Relaxed point defects in Te3PoBe4 (I-42m)

Each is one defect in a periodic cell, named by the atoms that it adds and removes. Nearby atoms may have rearranged, and its site needn't be the most stable one. Unless it was free, the lattice is the bulk crystal's, which may come from another functional.

One interstitial H atom (Be24HPo6Te18, charge +1), loosely relaxed in r2SCAN+rVV10:
49
Lattice="2.8438 -8.5314 -5.6871 2.8438 8.5314 -5.6871 8.5314 -2.8438 5.6871" pbc="T T T"
Te 5.679 0.001 -11.353
Te 5.698 -2.858 -8.538
Te 5.665 2.845 -8.514
Be 7.32 1.628 -7.295
Be 4.178 -1.515 -7.247
Be 7.134 -4.23 -7.111
Be 9.931 -1.449 -7.104
Be 4.229 4.242 -7.098
H 6.79 0.971 -5.987
Po 5.687 -5.685 -5.662
Te 2.858 -2.83 -5.654
Te 8.529 -2.84 -5.67
Te 2.836 2.846 -5.667
Po 5.682 5.692 -5.66
Po 5.483 -0.199 -5.448
Be 7.157 -7.134 -4.233
Be 4.242 -4.241 -4.221
Be 9.915 -4.243 -4.239
Be 12.824 -1.466 -4.239
Be 9.936 1.441 -4.21
Be 7.131 4.251 -4.213
Be 4.222 7.15 -4.239
Be 7.187 -1.552 -4.124
Be 4.143 1.517 -4.127
Te 5.702 -8.541 -2.839
Te 8.543 -5.688 -2.825
Te 5.676 -2.88 -2.774
Te 11.355 -2.834 -2.844
Te 2.811 -0.009 -2.78
Te 8.529 -0.001 -2.816
Te 5.691 2.848 -2.813
Te 11.377 2.843 -2.813
Te 8.528 5.69 -2.815
Be 9.994 -7.074 -1.442
Be 7.126 -4.295 -1.425
Be 4.297 -1.387 -1.402
Be 9.984 -1.394 -1.423
Be 1.364 1.405 -1.407
Be 7.07 1.382 -1.42
Be 9.981 4.299 -1.429
Po 8.541 -8.519 0.022
Te 5.734 -5.648 0.05
Po 8.535 -2.834 0.036
Te 5.691 0 0.028
Po 8.526 2.843 0.011
Be 9.975 -4.296 1.475
Be 7.069 -1.385 1.476
Be 9.967 1.385 1.453
Te 8.531 0.004 2.867

One interstitial H atom (Be24HPo6Te18, charge -1), loosely relaxed in r2SCAN+rVV10:
49
Lattice="2.8438 -8.5314 -5.6871 2.8438 8.5314 -5.6871 8.5314 -2.8438 5.6871" pbc="T T T"
Te 5.702 -2.919 -8.597
Te 8.515 -0.004 -8.514
Te 5.688 2.801 -8.51
Be 7.127 -4.256 -7.157
Be 4.244 4.216 -7.153
Be 9.925 -1.427 -7.093
Be 7.111 1.414 -7.062
Po 5.676 -5.688 -5.674
Te 14.197 -2.852 -5.674
Te 8.471 -2.819 -5.746
Po 5.623 -0.077 -5.747
Te 2.88 2.785 -5.745
Te 8.531 2.824 -5.663
Po 5.686 5.677 -5.681
Te 2.826 -2.86 -5.497
Be 9.833 -4.18 -4.32
Be 7.095 -1.423 -4.275
Be 12.769 -1.434 -4.271
Be 4.281 1.403 -4.28
Be 9.936 1.386 -4.262
Be 7.123 -7.155 -4.224
Be 4.25 -4.272 -4.171
Be 7.145 4.216 -4.231
Be 4.224 7.142 -4.237
Te 8.485 -5.633 -2.883
Te 11.299 -2.834 -2.904
Te 5.699 -2.846 -2.808
Te 2.849 0.009 -2.813
Te 8.509 -0.02 -2.846
Te 5.681 2.822 -2.845
Te 11.349 2.826 -2.821
Te 8.516 5.683 -2.826
H 11.367 -5.704 -2.671
Be 10.513 -6.551 -1.898
Be 12.214 -4.844 -1.896
Be 9.964 -1.41 -1.471
Be 7.074 1.372 -1.459
Be 7.065 -4.306 -1.414
Be 4.297 -1.398 -1.435
Be 1.386 1.376 -1.422
Be 9.967 4.281 -1.44
Po 8.566 -8.489 -0.059
Po 8.53 -2.855 0.021
Te 5.681 -0.002 0.018
Po 8.51 2.828 -0.003
Be 10.04 1.308 1.357
Be 9.953 -4.281 1.516
Be 7.062 -1.403 1.459
Te 8.588 -0.043 2.801

One interstitial H atom (Be64HPo16Te48, atomic moments summing to 0.6 μB), loosely relaxed in r2SCAN+rVV10:
129
Lattice="0 -11.3752 -11.3742 -11.3752 0 -11.3742 11.3752 0 -11.3742" pbc="T T T"
Te -2.837 -11.37 -31.261
Be 1.683 -9.738 -30.143
H 0.903 -10.68 -29.52
Po 0.001 -5.692 -28.434
Be 4.225 -9.936 -26.999
Be 1.449 -7.161 -27
Be -1.541 -9.891 -26.9
Te 5.677 -8.552 -25.593
Te -0.007 -8.534 -25.584
Te 2.833 -5.707 -25.597
Be -4.319 -9.973 -24.178
Be 1.381 -9.994 -24.184
Be 7.071 -9.995 -24.19
Be -1.389 -7.069 -24.183
Be 4.292 -7.089 -24.195
Be 1.387 -4.307 -24.197
Po 2.836 -2.852 -22.752
Po -2.842 -8.532 -22.747
Po 2.836 -8.535 -22.742
Po 8.524 -8.545 -22.742
Te -0.003 -5.678 -22.74
Te 5.676 -5.701 -22.748
Be -7.015 -9.979 -21.36
Be -1.391 -9.995 -21.298
Be 4.293 -9.991 -21.29
Be 10.001 -9.988 -21.297
Be -4.289 -7.066 -21.301
Be 1.382 -7.072 -21.293
Be 7.069 -7.083 -21.295
Be -1.381 -4.28 -21.29
Be 4.295 -4.304 -21.3
Be 1.398 -1.367 -21.308
Te -8.433 -11.368 -20.006
Te -5.673 -8.526 -19.919
Te -0.007 -8.533 -19.906
Te 5.677 -8.531 -19.896
Te -2.839 -5.678 -19.907
Te 2.834 -5.68 -19.899
Te 8.531 -5.702 -19.9
Te 5.687 -2.852 -19.906
Te -5.688 -2.846 -19.899
Te 0.003 -2.814 -19.892
Be -4.23 -9.922 -18.515
Be 1.45 -9.921 -18.506
Be 7.135 -9.918 -18.496
Be -7.133 -7.141 -18.511
Be -1.458 -7.14 -18.506
Be 4.223 -7.136 -18.5
Be 9.936 -7.149 -18.505
Be -4.267 -4.269 -18.506
Be 1.447 -4.22 -18.501
Be 7.143 -4.239 -18.509
Be -1.541 -1.528 -18.489
Be 4.24 -1.438 -18.52
Te -8.507 -8.522 -17.074
Te -2.843 -8.537 -17.068
Te 2.835 -8.53 -17.062
Te 8.531 -8.531 -17.059
Po -5.698 -5.706 -17.059
Po -0.005 -5.682 -17.063
Po 5.682 -5.68 -17.059
Te -8.535 -2.856 -17.062
Te 8.531 -2.854 -17.063
Te 2.834 -2.821 -17.068
Te -2.909 -2.909 -17.044
Po -0.287 -0.264 -16.761
Be -1.457 -9.921 -15.614
Be 4.226 -9.917 -15.612
Be -4.24 -7.162 -15.612
Be 1.452 -7.138 -15.613
Be 7.142 -7.135 -15.611
Be -1.472 -4.256 -15.598
Be -7.152 -4.247 -15.611
Be 4.226 -4.214 -15.617
Be 9.919 -4.235 -15.609
Be -4.256 -1.467 -15.601
Be 7.147 -1.459 -15.613
Be 1.457 -1.532 -15.528
Te -0.002 -8.531 -14.223
Te 5.685 -8.525 -14.223
Te -2.857 -5.711 -14.21
Te 2.842 -5.677 -14.227
Te 8.529 -5.684 -14.21
Te -5.703 -2.859 -14.212
Te -0.014 -2.904 -14.161
Te 5.686 -2.837 -14.215
Te 11.374 -2.847 -14.218
Te -2.898 -0.008 -14.167
Te 2.834 -0.006 -14.215
Be 1.394 -9.979 -12.825
Be -1.394 -7.09 -12.814
Be 4.299 -7.064 -12.831
Be -4.309 -4.313 -12.816
Be 1.393 -4.326 -12.792
Be 7.074 -4.293 -12.813
Be -7.084 -1.393 -12.821
Be -1.402 -1.402 -12.801
Be 4.297 -1.387 -12.811
Be 9.988 -1.387 -12.819
Te 0.004 -11.369 -11.384
Po 2.855 -8.522 -11.39
Te -0.007 -5.694 -11.384
Te 5.688 -5.684 -11.375
Po -2.853 -2.861 -11.368
Po 2.844 -2.848 -11.372
Po 8.531 -2.835 -11.371
Te -5.668 -0.01 -11.402
Te -0.005 -0.012 -11.371
Te 5.685 -0.002 -11.363
Be 1.392 -7.05 -9.955
Be -1.388 -4.314 -9.922
Be 4.303 -4.297 -9.922
Be -4.303 -1.393 -9.926
Be 1.383 -1.399 -9.92
Be 7.077 -1.383 -9.912
Te 0.01 -8.484 -8.587
Te 2.849 -5.688 -8.54
Te -0.001 -2.858 -8.528
Te -2.843 -0.011 -8.531
Te 2.836 -0.009 -8.526
Be 1.459 -4.245 -7.134
Be -1.454 -1.465 -7.131
Be 4.227 -1.462 -7.127
Po -5.68 -0.004 -5.693
Po -0.001 -0.005 -5.689
Po 5.682 -0.004 -5.685
Be 1.455 -1.463 -4.24
Te -2.844 -0.002 -2.844
Te 2.84 -0.004 -2.849
